Relaxed point defects in TiV2C (Cmcm)

Each is one defect in a periodic cell, named by the atoms that it adds and removes. Nearby atoms may have rearranged, and its site needn't be the most stable one. Unless it was free, the lattice is the bulk crystal's, which may come from another functional.

Se in place of one C atom (C23SeTi24V48), relaxed in r2SCAN:
96
Lattice="0 8.7189 6.8469 -9.2043 0 -6.8469 -18.4086 -17.4377 -13.6937" pbc="T T T"
V -24.53 -14.428 -17.504
V -23.007 -16.112 -16.728
C -21.475 -15.372 -15.407
Ti -23.011 -13.535 -15.405
C -26.061 -10.994 -15.365
C -23.011 -11.01 -15.405
V -19.94 -16.104 -14.08
V -24.539 -11.757 -14.067
V -21.488 -11.752 -14.1
V -20.061 -9.998 -13.406
V -18.409 -14.404 -13.3
V -23.019 -10.058 -13.304
C -16.87 -15.167 -11.982
Ti -20.046 -12.747 -11.982
Ti -16.771 -12.747 -11.982
Se -18.409 -10.859 -11.982
C -21.495 -10.777 -11.982
Ti -24.549 -8.274 -11.982
Ti -21.503 -8.247 -11.982
Ti -18.409 -8.18 -11.982
V -21.478 -5.686 -10.653
V -18.409 -5.677 -10.657
V -15.339 -5.686 -10.653
V -20.061 -9.998 -10.558
V -16.756 -9.998 -10.558
V -15.329 -11.752 -9.864
V -19.944 -7.384 -9.884
V -16.873 -7.384 -9.884
V -13.81 -7.393 -9.881
V -18.409 -11.758 -9.765
Ti -12.288 -9.162 -8.583
C -15.342 -6.653 -8.56
C -12.271 -6.653 -8.557
C -18.409 -6.648 -8.559
Ti -19.951 -4.811 -8.565
Ti -16.867 -4.811 -8.565
Ti -13.806 -4.817 -8.559
C -19.96 -2.275 -8.599
C -16.857 -2.275 -8.599
C -13.806 -2.291 -8.559
Ti -18.409 -9.156 -8.531
Ti -15.325 -9.162 -8.534
V -18.409 -3.039 -7.352
V -15.329 -3.033 -7.253
V -16.878 -7.386 -7.233
V -13.803 -7.393 -7.236
V -10.739 -7.384 -7.233
V -12.278 -3.038 -7.22
V -16.756 -1.279 -6.559
V -15.325 -5.709 -6.46
V -12.274 -5.686 -6.464
V -9.204 -5.677 -6.461
V -13.798 -1.339 -6.457
V -10.74 -1.326 -6.45
C -13.798 -6.437 -5.135
C -10.743 -6.409 -5.135
C -7.666 -6.409 -5.135
Ti -13.804 -3.918 -5.135
Ti -10.743 -3.908 -5.135
Ti -7.666 -3.908 -5.135
C -15.322 -2.059 -5.135
C -12.272 -2.071 -5.135
C -9.204 -2.054 -5.135
Ti -12.268 0.444 -5.135
Ti -15.314 0.472 -5.135
Ti -9.204 0.46 -5.135
V -13.798 -1.339 -3.813
V -10.74 -1.326 -3.82
V -7.669 -1.326 -3.82
V -12.288 3.01 -3.81
V -9.204 3.034 -3.817
V -9.204 -3.03 -3.054
V -12.278 -3.038 -3.05
V -6.131 -3.038 -3.05
V -10.735 1.333 -3.037
V -7.673 1.333 -3.037
Ti -9.204 -0.437 -1.739
Ti -6.121 -0.444 -1.736
Ti -3.083 -0.444 -1.687
C -9.204 2.071 -1.711
C -6.137 2.066 -1.711
Ti -10.746 3.908 -1.705
Ti -7.662 3.908 -1.705
C -10.756 6.444 -1.672
V -7.669 1.334 -0.386
V -4.606 1.326 -0.389
V -9.204 5.689 -0.369
V -6.135 3.033 0.383
V -3.083 3.01 0.386
V -7.669 7.392 0.396
C -4.61 2.282 1.712
C -1.539 2.271 1.712
Ti -4.604 4.801 1.712
C -6.137 6.648 1.712
V -4.61 7.38 3.034
V -3.08 5.685 3.829
